Relaxed surfaces of HfNb2C2 (R-3m)

Miller indices refer to the conventional cell with roughly a = 3.2 Å, c = 22.6 Å. A slab's termination, or an adsorbate's site, needn't be the most stable one. Unless it was free, the lattice is the bulk crystal's, which may come from another functional.

A (01-15) slab with O added as an adsorbate (C16Hf8Nb16O), relaxed in RPBE with the first 20 atoms held:
41
Lattice="6.429 0 0 1.6073 8.9672 0 0 0 22.6449" pbc="T T F"
C 3.211 4.932 6.359
C 6.426 4.932 6.359
C 3.213 1.536 6.484
C 6.428 1.536 6.484
Hf 1.605 3.236 6.541
Hf 4.819 3.236 6.541
Nb 1.604 6.327 6.452
Nb 4.818 6.327 6.452
Nb 1.606 0.126 6.82
Nb 4.821 0.126 6.82
Nb 3.21 4.94 8.68
Nb 6.425 4.94 8.68
C 1.605 3.447 8.796
C 4.82 3.447 8.796
C 1.607 0.096 8.947
C 4.822 0.096 8.947
Hf 3.213 1.79 8.906
Hf 6.428 1.79 8.906
Nb 1.61 7.544 9.131
Nb 4.824 7.544 9.131
Nb 1.609 3.518 11.024
Nb 4.812 3.521 11.023
Hf 1.612 0.305 11.233
Hf 4.818 0.306 11.231
C 3.214 1.989 11.2
C 6.429 1.995 11.196
C 1.602 7.608 11.351
C 4.828 7.612 11.352
Nb 3.22 6.112 11.468
Nb 6.432 6.108 11.48
Nb 6.431 1.954 13.293
Nb 3.216 1.996 13.376
C 1.61 0.565 13.638
C 4.821 0.566 13.626
Hf 1.597 7.824 13.595
Hf 4.834 7.83 13.597
C 3.214 6.223 13.714
Nb 1.659 4.743 13.755
Nb 4.775 4.739 13.754
C 6.431 6.159 13.822
O 3.209 3.574 14.643

A (01-15) slab with O added as an adsorbate (C16Hf8Nb16O), relaxed in RPBE with the first 20 atoms held:
41
Lattice="6.429 0 0 1.6073 8.9672 0 0 0 22.6449" pbc="T T F"
C 3.211 4.932 6.359
C 6.426 4.932 6.359
C 3.213 1.536 6.484
C 6.428 1.536 6.484
Hf 1.605 3.236 6.541
Hf 4.819 3.236 6.541
Nb 1.604 6.327 6.452
Nb 4.818 6.327 6.452
Nb 1.606 0.126 6.82
Nb 4.821 0.126 6.82
Nb 3.21 4.94 8.68
Nb 6.425 4.94 8.68
C 1.605 3.447 8.796
C 4.82 3.447 8.796
C 1.607 0.096 8.947
C 4.822 0.096 8.947
Hf 3.213 1.79 8.906
Hf 6.428 1.79 8.906
Nb 1.61 7.544 9.131
Nb 4.824 7.544 9.131
Nb 1.602 3.501 11.024
Nb 4.817 3.487 11.022
Hf 1.607 0.292 11.231
Hf 4.824 0.304 11.248
C 3.21 1.986 11.227
C 6.431 1.982 11.229
C 1.608 7.604 11.338
C 4.825 7.614 11.338
Nb 3.226 6.107 11.436
Nb 6.431 6.115 11.437
Nb 3.15 1.943 13.387
Nb 6.487 1.937 13.389
C 1.613 0.434 13.585
Nb 4.825 4.772 13.598
Hf 1.602 7.797 13.577
Hf 4.833 7.818 13.587
C 4.82 0.545 13.652
Nb 1.611 4.7 13.726
C 3.211 6.13 13.764
C 6.44 6.12 13.771
O 1.605 2.979 14.628
